Relaxed structures: amorphous SiO2/HfO2 with an oxide layer of 75% Li and 25% Ag

Each slab has the added oxide between SiO2 below and HfO2 above. Learned potentials melted, quenched and relaxed it. DFT then relaxed only its middle, for up to 12 steps.

A slab (Ag2Hf24Li6O100Si24), relaxed in r2SCAN:
156
Lattice="10.5 0 0 0 10.5 0 0 0 28" pbc="T T F"
O 7.008 1.477 5.438
O 7.602 4.289 5.471
O 7.91 9.407 5.524
O 3.692 1.853 5.639
O 3.615 4.779 5.739
O 8.846 6.849 5.697
O 2.352 7.379 5.814
O 5.194 10.15 5.842
O 0.074 8.82 6.047
O 2.514 9.981 6.141
Si 6.789 10.482 6.083
Si 7.038 2.917 6.208
Si 9.007 8.393 6.25
Si 7.943 5.652 6.344
Si 3.836 0.393 6.392
Si 3.943 3.288 6.393
Si 1.629 8.667 6.535
Si 2.973 6.073 6.561
O 5.534 3.272 6.749
O 6.534 6.389 6.656
O 1.665 5.462 7.313
O 8.116 2.613 7.374
O 2.869 3.189 7.623
O 4.109 6.675 7.567
O 8.678 5.124 7.708
O 6.96 10.434 7.704
O 8.649 8.45 7.848
O 0.127 3.354 7.926
O 3.984 0.674 7.998
Si 5.672 6.67 7.987
Si 1.584 4.051 8.091
Si 9.042 3.619 8.222
O 1.655 8.47 8.161
Si 7.398 9.168 8.624
O 6.181 8.06 8.683
O 5.913 5.393 8.955
Si 4.051 0.586 9.579
O 10.418 6.901 9.578
Si 1.219 7.758 9.556
O 1.85 4.332 9.688
O 8.799 3.592 9.826
O 2.833 1.523 10.047
O 2.541 6.866 9.977
O 5.557 0.976 10.06
O 7.584 9.68 10.145
O 3.783 9.607 10.219
Si 5.693 4.981 10.503
Ag 8.622 6.617 10.511
Si 2.568 5.41 10.646
O 1.242 8.975 10.694
O 6.391 3.575 10.888
O 4.15 5.06 10.932
Si 6.759 0.369 10.967
O 7.978 1.481 11.097
Si 7.951 3.116 11.13
O 6.57 6.058 11.393
Si 2.66 9.376 11.368
Li 9.923 0.695 11.472
Si 2.229 1.773 11.552
O 0.661 2.04 11.58
O 1.833 5.441 12.103
O 2.466 0.232 12.243
O 3.257 2.717 12.291
O 3.172 8.268 12.413
O 6.256 10.474 12.416
O 8.532 3.613 12.553
Li 0.045 3.37 12.659
Si 6.704 6.397 12.99
O 7.891 7.489 13.024
Li 4.594 1.705 13.166
Li 6.465 8.898 13.251
Li 3.251 4.003 13.439
O 5.341 7.195 13.387
Si 1.485 5.943 13.626
O 0.228 6.92 13.721
Si 3.866 7.766 13.767
O 9.962 9.888 13.799
O 6.915 5.226 14.03
Li 6.981 0.56 14.076
O 8.541 1.53 14.348
O 1.351 4.475 14.344
O 2.873 6.575 14.27
Hf 9.234 8.128 14.387
O 6.05 2.217 14.48
O 0.653 1.673 14.592
Hf 7.687 3.413 14.585
Ag 2.467 10.477 14.62
Si 9.855 0.72 14.742
O 4.196 8.991 14.774
O 3.402 2.203 14.879
O 7.188 9.18 15.014
Hf 1.713 2.984 15.672
Hf 4.916 2.498 16.146
O 9.019 3.68 16.057
O 9.474 7.502 16.187
O 9.861 0.169 16.276
O 6.259 4.007 16.29
Hf 5.729 8.996 16.308
O 3.497 4.014 16.492
O 5.039 0.435 16.624
O 4.591 7.259 16.619
O 1.997 1.29 17.217
Hf 6.06 5.793 17.202
O 1.028 3.806 17.405
O 6.972 7.728 17.389
Hf 0.314 0.265 17.943
Hf 9.484 3.98 17.944
O 7.823 5.409 17.979
Hf 8.891 7.31 18.049
O 2.16 9.354 17.986
Hf 3.621 0.406 18.133
Hf 3.267 7.657 18.149
O 2.162 6.099 18.184
Hf 2.809 4.305 18.293
O 4.375 2.29 18.412
O 4.743 9.179 18.545
O 10.014 2.047 18.598
O 4.721 5.559 18.624
O 10.133 5.765 18.636
O 9.952 9.064 18.612
O 3.498 0.431 20.246
O 8.747 0.413 20.245
O 3.498 3.924 20.239
O 8.747 3.914 20.24
O 3.497 7.433 20.243
O 8.747 7.417 20.243
O 0.777 0.424 20.441
O 6.027 0.422 20.438
O 0.777 3.921 20.441
O 6.027 3.921 20.435
O 0.775 7.426 20.443
O 6.027 7.425 20.437
Hf 4.911 2.172 20.724
Hf 10.163 2.171 20.727
Hf 4.915 5.673 20.721
Hf 10.165 5.67 20.726
Hf 4.91 9.174 20.728
Hf 10.161 9.173 20.73
Hf 2.247 0.426 21.833
Hf 7.496 0.417 21.83
Hf 2.252 3.924 21.828
Hf 7.5 3.916 21.825
Hf 2.249 7.427 21.829
Hf 7.498 7.417 21.828
O 3.545 2.18 22.201
O 8.792 2.165 22.198
O 3.548 5.677 22.193
O 6.354 5.67 22.249
O 8.796 5.661 22.198
O 3.543 9.178 22.203
O 8.792 9.162 22.204
O 1.102 2.176 22.257
O 6.351 2.17 22.252
O 1.107 5.676 22.252
O 1.1 9.178 22.259
O 6.349 9.17 22.256

A slab (Ag2Hf24Li6O100Si24), relaxed in r2SCAN:
156
Lattice="10.5 0 0 0 10.5 0 0 0 28" pbc="T T F"
O 9.705 2.914 5.449
O 0.666 5.363 5.367
O 2.442 7.147 5.737
O 4.953 0.424 5.808
O 10.183 0.298 5.876
O 7.594 1.298 5.887
O 0.193 8.203 5.973
O 2.316 9.972 5.974
Si 9.18 1.547 6.226
Si 10.303 4.247 6.183
O 4.221 5.457 6.215
Si 0.956 6.766 6.19
O 5.508 2.968 6.343
O 4.506 8.368 6.435
Si 0.749 9.684 6.439
Si 6.073 1.426 6.49
O 6.653 5.391 6.48
Si 3.874 9.891 6.51
O 9.153 5.271 6.641
Si 3.725 6.947 6.673
Si 5.353 4.503 6.86
O 0.578 3.699 7.504
Si 7.882 5.614 7.486
O 9.308 1.839 7.824
O 0.909 6.389 7.789
O 6.154 0.969 8.055
O 7.91 7.113 8.136
O 0.769 9.697 8.072
O 3.804 10.355 8.074
O 3.369 6.848 8.269
O 5.13 4.514 8.481
Si 10.492 2.656 8.599
O 7.689 4.542 8.707
Si 4.909 0.551 9.024
O 1.204 1.643 8.977
Si 2.011 6.292 8.975
Si 0.862 0.082 9.411
Li 8.504 0.536 9.52
Si 6.328 4.746 9.586
O 4.14 1.83 9.707
O 2.169 4.85 9.696
Si 7.792 7.168 9.842
O 9.88 3.29 9.923
O 6.429 6.279 10.13
O 1.64 7.338 10.168
O 10.015 10.249 10.15
O 2.106 10.089 10.314
O 5.321 10.193 10.321
O 9.146 6.691 10.547
Li 10.242 8.307 10.461
O 7.548 8.612 10.625
O 7.503 1.144 10.832
O 6.271 3.776 10.846
Si 3.871 1.961 11.287
Si 2.264 4.568 11.299
Si 6.286 0.419 11.435
Si 9.938 3.361 11.545
O 3.315 3.41 11.597
Si 1.978 7.309 11.787
O 0.825 4.202 11.907
Si 2.26 10.056 11.921
O 5.365 1.755 12.024
O 2.81 5.921 12.038
O 10.063 1.88 12.134
O 8.834 4.368 12.106
O 3.144 0.869 12.188
O 2.88 8.579 12.229
Si 6.335 3.178 12.342
Si 7.726 8.872 12.265
O 0.53 7.315 12.436
O 8.939 9.845 12.629
Hf 9.405 6.186 12.743
O 6.396 9.813 12.659
O 0.936 10.226 12.771
Si 10.024 0.489 12.969
O 7.879 7.48 13.053
O 7.421 2.581 13.332
O 5.394 3.978 13.38
Ag 4.919 6.103 13.551
O 9.933 0.863 14.527
O 9.873 5.837 14.584
O 5.435 7.872 14.634
O 3.412 10.344 14.861
Hf 6.504 3.168 15.083
O 7.312 5.116 15.147
Hf 5.395 9.815 15.18
O 6.001 1.214 15.301
Ag 3.448 2.101 15.308
Hf 6.811 6.88 15.862
O 0.349 3.543 16.048
Hf 10.193 1.749 16.219
O 4.749 3.695 16.157
O 7.179 9.05 16.182
O 8.224 3.017 16.308
Hf 9.429 4.986 16.28
O 1.168 8.495 16.364
Hf 2.465 9.883 16.558
O 4.438 9.331 16.938
O 1.45 1.029 16.987
O 8.281 6.529 17.144
O 5.487 6.308 17.252
O 9.061 0.785 17.6
O 0.26 5.899 17.569
Hf 4.423 4.493 17.917
Hf 7.83 9.64 17.962
O 3.12 6.15 18.142
Hf 0.787 7.654 18.12
Hf 4.413 7.733 18.247
Hf 7.846 2.381 18.262
Li 1.533 4.827 18.313
O 6.65 0.716 18.368
Li 1.5 2.153 18.547
O 2.6 8.817 18.616
O 2.849 3.498 18.662
O 9.502 3.455 18.684
O 6.2 3.665 18.664
O 9.659 8.721 18.655
O 6.238 8.569 18.78
Li 8.016 6.167 18.925
Li 4.952 0.856 19.011
O 4.467 2.176 20.346
O 7.965 2.18 20.345
O 0.972 7.43 20.333
O 4.467 7.428 20.343
O 7.966 7.43 20.336
O 0.964 2.179 20.351
O 0.972 4.704 20.535
O 4.469 4.704 20.536
O 7.97 4.708 20.534
O 0.97 9.959 20.529
O 4.471 9.955 20.542
O 7.968 9.958 20.537
Hf 2.72 3.589 20.829
Hf 6.219 3.59 20.825
Hf 9.718 3.592 20.83
Hf 2.719 8.841 20.821
Hf 6.22 8.842 20.827
Hf 9.719 8.845 20.815
Hf 0.968 0.924 21.931
Hf 4.47 0.927 21.931
Hf 7.969 0.929 21.929
Hf 0.972 6.181 21.919
Hf 4.471 6.175 21.926
Hf 7.97 6.18 21.922
O 2.719 2.221 22.305
O 6.217 2.221 22.3
O 9.712 2.225 22.307
O 6.22 5.029 22.35
O 9.721 5.035 22.349
O 2.714 7.473 22.296
O 6.223 7.47 22.299
O 9.72 7.476 22.286
O 9.721 10.281 22.347
O 2.722 5.031 22.351
O 2.715 10.279 22.35
O 6.222 10.279 22.358

A slab (Ag2Hf24Li6O100Si24), relaxed in r2SCAN:
156
Lattice="10.5 0 0 0 10.5 0 0 0 28" pbc="T T F"
O 9.567 7.525 5.333
O 6.724 8.22 5.312
O 1.742 6.793 5.789
O 4.538 7.1 5.833
Si 8.147 7.855 6.101
Si 0.199 6.823 6.311
Si 5.357 8.448 6.25
O 7.968 3.675 6.482
O 10.166 5.298 6.561
Si 3.17 6.574 6.561
O 4.016 9.436 6.592
O 6.979 1.038 6.774
O 5.403 3.307 6.762
O 3.407 5.007 6.813
O 7.877 6.436 6.946
O 8.493 9.266 6.883
Si 6.842 2.643 7.11
Si 8.683 5.002 7.167
O 6.141 8.973 7.607
Si 7.304 10.127 7.595
Si 4.506 4.257 7.729
O 0.11 7.643 7.713
O 3.148 7.397 7.966
Si 3.329 9.028 8.041
O 1.824 9.548 8.29
O 5.345 5.358 8.642
O 6.963 2.756 8.72
O 3.683 3.305 8.74
O 8.854 4.557 8.741
Si 0.592 8.653 8.877
O 7.638 0.006 9.121
O 9.391 1.949 9.367
O 4.172 9.455 9.357
O 10.077 9.801 9.361
Si 8.348 3.179 9.469
Si 9.043 0.423 9.801
Si 5.45 5.703 10.252
O 0.854 7.878 10.292
Si 3.442 3.458 10.376
O 5.463 7.346 10.412
O 1.788 3.482 10.646
Li 3.508 0.577 10.683
Si 4.469 8.563 10.727
O 4.142 4.904 10.844
O 8.219 3.446 11.027
O 6.78 5.294 11.054
O 4.062 2.244 11.167
O 10.133 4.988 11.24
O 1.901 10.213 11.219
O 3.152 7.811 11.269
O 8.851 0.477 11.373
Si 1.757 8.665 11.471
Si 8.389 5.011 11.571
Si 0.78 3.986 11.802
O 8.597 6.708 11.772
Li 0.075 6.768 11.751
O 4.731 9.734 11.854
Li 1.177 0.895 12.464
O 10.397 2.838 12.719
O 7.917 9.039 12.815
Li 4.697 2.509 12.885
O 1.672 4.738 12.923
O 1.28 8.123 12.912
Si 8.753 10.446 12.872
Si 8.26 7.497 13.116
O 8.503 4.624 13.248
Li 2.962 6.991 13.421
O 10.262 10.392 13.444
Si 4.252 9.789 13.465
O 7.882 0.935 13.769
O 2.836 2.7 13.859
O 2.709 10.369 13.915
Si 9.545 3.535 13.983
O 4.317 8.31 14.038
O 5.033 0.589 14.123
O 9.572 7.567 14.11
O 7.168 6.817 14.16
O 6.012 3.148 14.418
Si 2.005 4.029 14.465
Hf 0.869 9.268 14.736
O 0.317 4.039 14.89
Hf 6.975 4.849 14.999
O 2.745 5.442 14.97
Hf 6.79 1.528 15.23
O 8.459 3.192 15.187
Hf 3.254 1.369 15.355
O 1.527 7.658 15.702
Hf 8.521 7.845 15.813
Ag 5.238 8.178 16.047
O 2.347 3.171 16.077
O 7.254 9.359 16.123
O 9.837 9.364 16.065
O 1.756 0.259 16.234
Si 2.219 6.328 16.242
O 5.631 4.989 16.398
O 8.328 5.777 16.35
O 5.023 1.29 16.485
Li 9.992 4.777 16.529
O 8.164 1.331 17.077
O 1.213 5.397 17.139
O 3.483 6.789 17.162
Hf 8.286 9.902 17.813
O 8.845 7.887 17.876
Hf 1.826 3.575 17.964
Hf 4.951 5.702 18.135
O 6.28 7.158 18.074
Hf 1.409 0.475 18.263
O 2.999 1.917 18.286
O 0.252 2.275 18.281
Hf 8.013 6.141 18.402
Hf 5.07 1.119 18.498
O 9.327 4.43 18.567
Hf 8.537 2.549 18.682
O 6.536 2.333 18.798
Ag 2.12 7.658 18.783
O 6.514 10.133 18.828
O 10.088 10.162 18.849
O 3.248 4.641 18.89
O 2.997 9.92 18.898
O 6.61 4.783 18.962
O 1.31 0.839 20.524
O 4.822 0.84 20.521
O 8.315 0.846 20.521
O 1.318 6.088 20.516
O 4.813 6.091 20.518
O 8.314 6.093 20.516
O 1.316 3.559 20.712
O 4.814 3.561 20.709
O 8.315 3.566 20.716
O 1.313 8.811 20.713
O 4.814 8.813 20.718
O 8.314 8.816 20.712
Hf 3.065 4.677 20.999
Hf 6.564 4.68 20.999
Hf 10.066 4.678 20.999
Hf 3.064 9.925 21.004
Hf 6.564 9.931 21.006
Hf 10.064 9.931 21.005
Hf 1.314 2.092 22.107
Hf 4.815 2.094 22.103
Hf 8.314 2.093 22.107
Hf 1.313 7.339 22.102
Hf 4.813 7.34 22.105
Hf 8.313 7.343 22.101
O 3.066 0.796 22.473
O 6.568 0.799 22.481
O 10.062 0.798 22.482
O 3.065 3.239 22.529
O 6.562 3.242 22.528
O 10.065 3.241 22.53
O 3.064 6.044 22.474
O 6.563 6.048 22.473
O 10.066 6.047 22.47
O 3.061 8.487 22.532
O 6.564 8.489 22.531
O 10.062 8.488 22.529

A slab (Ag2Hf24Li6O100Si24), relaxed in r2SCAN:
156
Lattice="10.5 0 0 0 10.5 0 0 0 28" pbc="T T F"
O 8.241 4.316 5.294
O 5.349 4.508 5.426
O 0.232 5.026 5.413
O 10.277 2.437 5.815
O 2.716 5.594 5.827
O 0.695 7.567 5.883
Si 9.689 3.949 5.999
Si 6.854 4.629 6.108
O 0.072 10.287 6.062
Si 1.188 6.043 6.23
O 2.595 9.152 6.242
O 8.18 1.117 6.255
Si 3.985 4.705 6.352
O 5.634 1.477 6.475
Si 0.996 9.025 6.55
Si 9.772 1.103 6.613
O 3.477 3.138 6.59
O 6.851 6.189 6.618
O 5.046 8.304 7.055
Si 7.044 1.832 7.17
Si 4.295 1.884 7.287
O 6.988 3.467 7.26
Si 3.743 9.258 7.391
O 3.729 0.395 7.605
O 9.613 4.097 7.626
O 4.532 5.652 7.602
Si 5.669 6.847 7.557
O 0.929 5.877 7.841
O 0.747 9.041 8.161
O 9.845 1.242 8.265
O 7.288 1.22 8.666
O 4.702 2.615 8.672
Si 10.188 5.199 8.665
O 3.22 8.6 8.784
O 8.946 6.193 8.949
O 6.398 7.083 8.982
Li 2.728 6.332 9.13
Si 8.714 1.43 9.394
Si 1.646 8.768 9.516
O 0.368 4.469 9.894
O 3.051 4.609 9.911
Si 7.662 6.446 9.928
O 2.374 2.374 9.987
O 8.743 2.921 9.983
Si 3.868 3.11 9.972
O 1.55 7.353 10.229
O 9.06 0.318 10.472
Si 1.686 3.798 10.474
O 1.18 9.983 10.526
O 7.488 5.04 10.806
O 8.057 7.641 10.91
Si 8.19 3.621 11.333
Si 10.374 0.007 11.378
O 4.63 3.164 11.374
Ag 2.69 6.683 11.933
O 7.263 2.468 12.013
O 1.447 3.732 12.041
O 0.226 1.372 12.204
Si 8.354 8.409 12.294
O 9.767 9.28 12.252
O 9.419 3.781 12.381
O 7.066 9.338 12.633
Si 0.25 2.917 12.827
Si 4.392 3.776 12.928
O 4.057 5.34 12.895
Si 6.753 2.246 13.55
O 8.605 7.48 13.574
O 3.378 2.812 13.695
O 5.799 3.549 13.746
O 4.521 9.115 13.808
O 6.063 0.825 13.885
Si 6.002 9.644 13.861
O 0.592 2.962 14.38
O 7.921 2.51 14.646
Ag 3.941 6.446 14.692
O 9.293 0.283 14.762
Li 0.626 10.308 14.872
Hf 8.906 8.712 15.11
Li 3.427 9.806 15.109
O 6.691 8.962 15.234
Hf 2.389 2.402 15.338
O 0.374 8.505 15.344
O 2.141 0.558 15.416
Si 8.653 1.449 15.697
Li 7.368 4.231 15.735
O 7.517 0.627 16.569
O 3.785 7.26 16.618
O 3.987 2.494 16.719
O 9.441 2.466 16.719
O 8.882 7.499 16.654
O 8.614 5.02 16.91
O 1.629 3.403 17.033
Hf 5.59 8.289 16.979
O 4.547 10.15 16.97
O 6.573 3.204 17.117
Hf 0.002 4.605 17.157
O 6.267 6.449 17.215
O 9.906 10.068 17.245
Hf 5.741 1.443 17.34
Hf 0.236 8.232 17.358
O 1.143 6.245 17.517
Li 0.245 1.242 17.731
Li 5.707 4.77 17.883
Hf 7.917 6.567 18.342
O 7.031 8.689 18.299
Hf 3.038 6.73 18.388
O 1.925 8.595 18.39
O 1.944 1.155 18.488
Hf 3.016 2.887 18.475
Hf 8.13 3.141 18.562
Hf 3.189 10.137 18.561
Hf 8.395 10.245 18.573
O 3.852 4.842 18.728
O 7.006 1.335 18.9
O 4.399 8.254 18.93
O 4.429 1.395 19.003
O 9.963 4.439 18.979
O 9.522 8.202 19.026
O 9.532 1.403 19.101
O 7.198 4.834 19.106
O 3.203 3.064 20.645
O 8.452 3.058 20.646
O 3.201 6.559 20.645
O 8.451 6.562 20.645
O 3.2 10.058 20.644
O 8.45 10.06 20.646
O 0.482 3.059 20.841
O 5.73 3.059 20.843
O 0.48 6.555 20.842
O 5.73 6.561 20.841
O 0.478 10.058 20.842
O 5.731 10.06 20.842
Hf 4.619 1.309 21.126
Hf 9.867 1.309 21.128
Hf 4.616 4.81 21.128
Hf 9.867 4.807 21.129
Hf 4.616 8.31 21.127
Hf 9.866 8.306 21.128
Hf 1.954 3.058 22.232
Hf 7.204 3.059 22.232
Hf 1.954 6.556 22.232
Hf 7.202 6.559 22.231
Hf 1.953 10.057 22.229
Hf 7.205 10.059 22.233
O 3.25 1.31 22.597
O 8.501 1.312 22.603
O 3.25 4.812 22.604
O 8.498 4.81 22.6
O 3.251 8.309 22.602
O 8.502 8.309 22.604
O 0.809 1.309 22.655
O 6.058 1.309 22.657
O 0.807 4.807 22.658
O 6.057 4.811 22.656
O 0.809 8.307 22.652
O 6.059 8.312 22.655

A slab (Ag2Hf24Li6O100Si24), relaxed in r2SCAN:
156
Lattice="10.5 0 0 0 10.5 0 0 0 28" pbc="T T F"
O 6.974 1.133 5.343
O 4.211 0.313 5.524
O 9.504 0.503 5.534
O 8.792 3.213 5.533
O 1.548 0.157 5.568
Si 8.408 1.641 5.932
O 10.424 8.464 6.061
Si 5.689 0.572 6.194
Si 2.854 0.858 6.24
O 9.564 5.928 6.182
Si 0.152 10.073 6.227
O 3.076 2.492 6.315
Si 8.686 4.574 6.479
O 7.142 5.053 6.46
O 6.045 9.573 6.689
Si 9.586 7.378 6.959
O 4.683 4.481 7.077
O 8.088 7.968 7.058
O 5.433 1.809 7.231
Si 4.251 2.934 7.377
Si 5.97 5.375 7.524
O 8.391 1.663 7.567
O 5.741 6.997 7.603
Si 6.633 8.383 7.601
O 2.651 0.529 7.85
O 0.504 2.255 7.905
O 0.215 10.229 7.863
O 9.149 4.119 7.972
Si 9.465 2.589 8.369
Li 1.467 8.309 8.386
O 3.245 8.345 8.382
Si 1.196 0.878 8.484
O 10.138 7.206 8.492
O 3.826 2.789 8.916
O 6.43 4.784 8.96
O 6.766 9.087 9.043
Si 3.831 8.26 9.818
O 9.406 2.086 9.909
O 8.784 5.452 9.999
Si 9.921 6.563 10.013
O 1.02 0.575 10.055
O 3.36 5.04 10.204
O 5.109 7.258 10.156
Si 7.311 4.896 10.322
Si 6.135 9.846 10.343
Si 3.551 3.424 10.41
O 0.843 5.921 10.359
O 4.536 9.653 10.417
O 6.477 0.869 10.686
O 2.674 7.658 10.816
Si 10.155 0.99 10.87
O 7.355 3.409 10.919
Si 2.339 6.069 10.981
O 9.44 7.757 10.978
O 2.161 2.99 11.16
O 9.152 10.271 11.246
O 4.813 2.924 11.312
O 6.808 5.922 11.481
O 6.905 8.729 11.486
Si 6.315 2.292 11.572
Si 5.871 7.218 11.566
Si 8.658 8.846 11.892
O 0.133 1.703 12.216
Si 1.101 3.053 12.43
O 2.448 5.722 12.531
O 10.462 4.222 12.554
Li 8.786 3.025 12.795
O 4.977 7.318 12.842
O 6.837 2.125 13.046
O 8.709 8.616 13.441
O 1.749 3.102 13.894
Hf 3.399 6.619 14.019
Ag 0.305 8.693 14.291
O 2.599 8.463 14.519
O 9.546 2.704 14.63
Hf 0.206 4.551 14.65
Li 7.344 2.113 14.821
Ag 3.706 3.482 14.919
Li 6.945 8.312 14.885
O 4.61 5.512 15.093
O 8.997 5.464 15.139
O 1.738 5.857 15.143
O 0.833 0.523 15.162
Si 9.954 1.344 15.365
O 8.596 0.442 15.457
O 4.986 8.138 15.493
Si 3.515 8.731 15.848
O 3.468 10.194 16.474
O 0.492 4.208 16.658
O 7.145 7.459 16.688
O 6.886 2.276 16.803
O 3.223 2.243 16.85
Hf 5.101 6.427 16.866
O 3.104 7.538 16.926
Hf 1.798 0.776 16.98
O 10.198 1.66 17.014
Hf 8.536 5.976 16.978
O 10.361 7.019 17.003
Li 5 1.085 17.206
Hf 1.697 5.905 17.309
Hf 8.06 0.702 17.39
O 6.533 5.06 17.378
O 3.66 5.092 17.611
O 6.356 10.205 17.718
O 1.28 9.697 18.026
O 8.796 4.434 18.289
O 8.813 9.609 18.324
Hf 10.43 3.253 18.419
Hf 6.916 3.405 18.43
Hf 3.247 3.34 18.511
Hf 10.416 8.368 18.514
Hf 6.965 8.47 18.495
Li 2.958 8.448 18.709
O 1.508 4.487 18.835
O 5.285 7.348 18.773
O 1.62 1.912 18.854
O 8.503 1.993 18.949
O 5.104 2.458 18.908
O 8.57 7.149 18.942
O 1.524 7.147 18.988
O 3.346 3.186 20.599
O 6.857 3.184 20.602
O 10.354 3.186 20.602
O 3.349 8.434 20.594
O 6.858 8.434 20.596
O 10.352 8.435 20.595
O 3.348 0.657 20.794
O 6.854 0.656 20.791
O 10.35 0.658 20.796
O 3.352 5.906 20.794
O 6.85 5.904 20.79
O 10.349 5.905 20.795
Hf 1.599 1.773 21.085
Hf 5.101 1.771 21.078
Hf 8.602 1.775 21.083
Hf 1.6 7.02 21.076
Hf 5.102 7.021 21.079
Hf 8.601 7.022 21.077
Hf 3.349 4.434 22.186
Hf 6.85 4.437 22.185
Hf 10.35 4.435 22.188
Hf 3.349 9.682 22.181
Hf 6.853 9.685 22.181
Hf 10.35 9.682 22.182
O 5.097 3.139 22.55
O 5.102 8.389 22.549
O 1.599 0.328 22.612
O 5.101 0.33 22.604
O 8.6 0.332 22.61
O 1.602 3.139 22.562
O 8.605 3.14 22.56
O 1.599 5.582 22.609
O 5.102 5.582 22.612
O 8.597 5.583 22.609
O 1.603 8.385 22.551
O 8.604 8.389 22.552

A slab (Ag2Hf24Li6O100Si24), relaxed in r2SCAN:
156
Lattice="10.5 0 0 0 10.5 0 0 0 28" pbc="T T F"
O 3.003 5.303 5.359
O 2.218 7.992 5.392
O 0.328 6.162 5.592
O 0.389 10.054 5.629
O 3.007 0.001 5.922
O 3.948 2.685 5.912
Si 1.937 6.441 5.897
O 8.006 0.011 6.05
O 5.602 4.932 6.139
O 9.13 8.247 6.118
Si 4.059 4.326 6.205
Si 1.809 9.397 6.154
O 8.254 5.712 6.356
Si 9.46 9.825 6.413
Si 9.542 6.713 6.47
Si 3.913 1.186 6.631
O 5.473 0.71 6.787
Si 6.841 5.403 7.136
Si 6.946 0.243 7.293
O 2.064 6.485 7.522
O 3.537 4.511 7.685
O 1.465 8.93 7.717
O 9.767 10.467 7.903
O 6.519 6.773 7.959
O 10.076 6.903 7.996
O 3.166 1.264 8.077
O 7.665 1.368 8.244
O 7.048 4.171 8.191
O 6.835 9.361 8.163
Si 1.074 7.456 8.357
Si 9.141 1.09 8.919
Si 6.793 7.977 9.018
O 5.398 1.938 9.093
O 10.055 2.446 9.155
Si 6.129 3.36 9.342
Si 3.38 4.507 9.263
Si 4.025 1.075 9.454
O 4.324 9.979 9.496
O 2.14 3.485 9.597
O 4.863 4.248 9.84
O 3.05 5.946 9.888
O 0.913 7.436 9.965
O 5.533 7.838 9.997
Si 0.605 3.294 10.058
O 8.094 7.976 10.069
O 0.115 4.818 10.313
O 9.032 0.717 10.528
O 7.054 3.195 10.656
Si 4.683 9.005 10.749
O 3.441 1.479 10.852
Si 0.496 6.24 10.992
O 3.364 8.191 11.31
Si 3.212 6.593 11.366
O 0.479 2.415 11.459
Si 8.364 7.687 11.656
Si 9.602 1.547 11.831
O 9.602 6.584 11.773
O 5.439 9.75 11.918
Li 4.74 0.909 12.035
O 1.752 6.186 12.039
Li 2.258 1.763 12.146
O 4.484 5.924 12.09
Si 7.039 3.134 12.267
O 7.025 7.021 12.256
O 8.56 2.597 12.53
O 8.934 8.8 12.689
O 6.654 4.578 12.886
Si 5.885 6.042 12.905
O 10.086 0.539 12.964
O 5.996 2.097 12.973
O 3.423 2.068 13.588
Ag 9.24 5.461 13.697
Si 9.579 9.779 13.864
Ag 6.131 9.037 13.974
Si 4.94 1.975 14.257
O 5.53 6.472 14.384
O 0.367 9.392 14.796
O 5.043 0.487 14.865
O 8.357 10.09 14.87
O 1.345 4.499 14.953
O 1.046 1.7 15.236
Li 10.13 3.198 15.228
Li 6.216 4.836 15.234
Li 4.016 7.19 15.201
Hf 2.563 2.925 15.255
O 4.848 3.238 15.266
O 8.412 4.333 15.277
Hf 1.288 10.428 16.271
O 3.06 9.242 16.413
O 2.945 6.552 16.634
O 6.349 8.998 16.58
O 3.101 1.301 16.679
O 10.011 6.518 16.709
Hf 1.277 5.376 16.757
Hf 8.001 10.328 16.84
O 6.507 1.161 16.851
O 6.609 5.974 16.921
Hf 4.742 10.346 16.868
O 9.907 0.675 16.962
Hf 8.46 5.124 17.062
O 2.58 3.867 17.172
O 10.378 3.889 17.329
Li 4.498 5.153 17.498
O 1.046 8.978 17.929
O 8.374 8.808 18.087
O 8.065 3.51 18.19
Hf 6.394 7.542 18.182
Hf 2.978 7.844 18.176
Hf 9.888 2.199 18.325
Hf 3.18 2.407 18.393
Hf 6.435 2.41 18.407
O 4.865 3.561 18.379
Hf 10.03 7.713 18.366
O 4.69 8.896 18.377
O 1.267 6.4 18.742
O 4.71 1.015 18.757
O 8.188 1.043 18.824
O 1.266 1.499 18.765
O 8.316 6.386 18.823
O 4.68 6.474 18.796
O 2.983 2.312 20.449
O 6.48 2.312 20.446
O 9.981 2.314 20.446
O 2.983 7.559 20.433
O 6.487 7.563 20.432
O 9.99 7.56 20.43
O 2.987 5.03 20.632
O 6.485 5.033 20.625
O 9.985 5.032 20.63
O 2.985 10.284 20.637
O 6.484 10.286 20.64
O 9.986 10.286 20.634
Hf 1.235 0.901 20.928
Hf 4.734 0.901 20.933
Hf 8.236 0.901 20.93
Hf 1.236 6.147 20.913
Hf 4.735 6.149 20.911
Hf 8.236 6.15 20.911
Hf 2.985 3.565 22.031
Hf 6.484 3.568 22.026
Hf 9.983 3.566 22.028
Hf 2.985 8.808 22.02
Hf 6.485 8.81 22.022
Hf 9.987 8.809 22.018
O 1.23 2.267 22.403
O 4.736 2.27 22.406
O 8.233 2.272 22.402
O 1.235 4.71 22.446
O 4.736 4.714 22.447
O 8.232 4.716 22.445
O 1.235 7.511 22.388
O 4.738 7.516 22.384
O 8.238 7.517 22.384
O 1.235 9.954 22.45
O 4.731 9.957 22.455
O 8.238 9.958 22.45
